Relaxed crystal structures

Mg3Be13N11 (P63/mmc), relaxed in PBEsol:
{"group": "P6_3/mmc", "cell": {"a": 2.889, "c": 54.37}, "sites": [["Mg", "2a", 0, 0, 0], ["Mg", "4e", 0, 0, 0.0944], ["Be", "4f", "2/3", "1/3", 0.0349], ["Be", "4f", "1/3", "2/3", 0.0592], ["Be", "4f", "2/3", "1/3", 0.1301], ["Be", "4f", "1/3", "2/3", 0.1566], ["Be", "4f", "2/3", "1/3", 0.1913], ["Be", "4e", 0, 0, 0.2193], ["Be", "2c", "1/3", "2/3", 0.25], ["N", "4f", "1/3", "2/3", 0.026], ["N", "4f", "2/3", "1/3", 0.0676], ["N", "4f", "1/3", "2/3", 0.1197], ["N", "4f", "2/3", "1/3", 0.1611], ["N", "4f", "1/3", "2/3", 0.2061], ["N", "2b", 0, 0, 0.25]]}

MgV2B6 (P63/mmc), relaxed in PBEsol:
{"group": "P6_3/mmc", "cell": {"a": 5.171, "c": 6.25}, "sites": [["Mg", "2c", "1/3", "2/3", 0.25], ["V", "2b", 0, 0, 0.25], ["V", "2d", "1/3", "2/3", 0.75], ["B", "12i", 0.3309, 0, 0]]}
